Relaxed crystal structures

PaOs2Si2 (I4/mmm), relaxed in r2SCAN:
{"group": "I4/mmm", "cell": {"a": 4.175, "c": 9.529}, "sites": [["Pa", "2a", 0, 0, 0], ["Os", "4d", 0, 0.5, 0.25], ["Si", "4e", 0, 0, 0.3726]]}

ZrOs2Si2 (Pbcm), relaxed in r2SCAN:
{"group": "Pbcm", "cell": {"a": 7.662, "b": 7.265, "c": 5.369}, "sites": [["Zr", "4d", 0.2398, 0.0982, 0.25], ["Os", "4c", 0.891, 0.25, 0], ["Os", "4d", 0.3828, 0.4881, 0.25], ["Si", "4c", 0.5426, 0.25, 0], ["Si", "4d", 0.0802, 0.4527, 0.25]]}

ZrOs2Si2 (Pbca), relaxed in r2SCAN:
{"group": "Pbca", "cell": {"a": 5.324, "b": 15.095, "c": 7.499}, "sites": [["Zr", "8c", 0.2521, 0.1292, 0.1017], ["Os", "8c", 0.0237, 0.6919, 0.7081], ["Os", "8c", 0.2274, 0.0594, 0.4871], ["Si", "8c", 0.0111, 0.0241, 0.7632], ["Si", "8c", 0.266, 0.2124, 0.4317]]}

ZrRu2Si2 (Pbca), no spin, relaxed in r2SCAN:
{"group": "Pbca", "cell": {"a": 5.301, "b": 15.102, "c": 7.408}, "sites": [["Zr", "8c", 0.2553, 0.1296, 0.0976], ["Ru", "8c", 0.0125, 0.6938, 0.7158], ["Ru", "8c", 0.2426, 0.057, 0.4873], ["Si", "8c", 0.0025, 0.0252, 0.7549], ["Si", "8c", 0.2644, 0.2098, 0.4382]]}
